Relaxed point defects in MgPd2Pt5 (I4/mmm)

Each is one defect in a periodic cell, named by the atoms that it adds and removes. Nearby atoms may have rearranged, and its site needn't be the most stable one. Unless it was free, the lattice is the bulk crystal's, which may come from another functional.

One interstitial C atom (CMg9Pd18Pt45), relaxed in r2SCAN with the lattice free:
73
Lattice="-5.8686 -5.8686 7.9692 5.8686 -5.8686 7.9692 -23.4744 0 15.9384" pbc="T T T"
Pd -1.956 -1.956 4.033
Pt -1.956 -3.927 6.013
Pt 1.959 -3.911 6.004
Pt -3.926 -1.956 6.013
Mg -5.849 -5.849 7.947
Mg 1.937 -5.849 7.947
Pt -7.825 -3.889 7.954
Pt -3.905 -3.905 7.962
Mg -5.867 -1.956 7.965
Pt -3.894 -5.853 9.923
Pt -0.018 -5.853 9.923
Pt -7.825 -5.788 9.941
Pt -9.797 -3.894 9.923
Pt -5.852 -3.894 9.923
Pt -11.747 -1.956 9.923
Pd -3.897 -7.825 11.903
Pd -0.015 -7.825 11.903
Pd -11.744 -3.905 11.89
Pd -7.825 -3.897 11.903
Pd -1.956 -5.867 12.003
Pd -9.804 -5.845 12.029
Pd -5.845 -5.845 12.029
Pd -13.693 -1.956 12.003
Pt -0.002 -9.78 13.973
Pt -5.854 -7.825 13.982
Pt -1.956 -7.825 13.956
Pt -11.739 -5.87 13.973
Pt -7.825 -5.855 13.982
Pt -3.91 -5.87 13.973
Pt -13.693 -3.923 13.957
Pt -9.779 -3.91 13.973
Pt -15.66 -1.956 13.957
Pt -5.876 -9.774 15.931
Mg -7.825 -7.825 15.924
Mg -3.914 -7.825 15.934
Pt -13.693 -5.893 15.923
Pt -9.773 -5.876 15.931
Pt -5.876 -5.876 15.931
Mg -15.669 -3.932 15.916
Mg -11.717 -3.932 15.916
Pt -21.494 -1.956 15.923
Pt -17.629 -1.956 15.923
Pt -7.825 -9.771 17.892
Pt -13.693 -7.825 17.89
Pt -9.771 -7.825 17.892
Pt -19.562 -5.879 17.892
Pt -15.665 -5.887 17.892
Pt -11.721 -5.887 17.892
Pt -21.5 -3.929 17.892
Pt -17.624 -3.929 17.892
Pt -23.393 -1.956 17.911
Pd -9.773 -9.774 19.859
Pd -21.511 -5.876 19.859
Pd -17.613 -5.876 19.859
Pd -13.693 -5.884 19.872
Pd -15.651 -7.825 19.972
Pd -11.735 -7.825 19.972
Pd -23.451 -3.936 19.998
Pd -19.562 -3.914 19.972
Pt -11.739 -9.779 21.943
Pt -17.595 -7.825 21.926
Pt -13.693 -7.825 21.925
Pt -23.476 -5.871 21.943
Pt -19.562 -5.858 21.926
Pt -15.648 -5.871 21.943
Pt -19.562 -7.825 23.844
Mg -13.693 -9.783 23.903
Mg -25.43 -5.867 23.903
Pt -19.562 -9.862 25.88
Pt -25.43 -7.825 25.859
Pt -21.599 -7.825 25.88
C -19.562 -7.825 25.911
Pd -21.541 -9.805 27.967
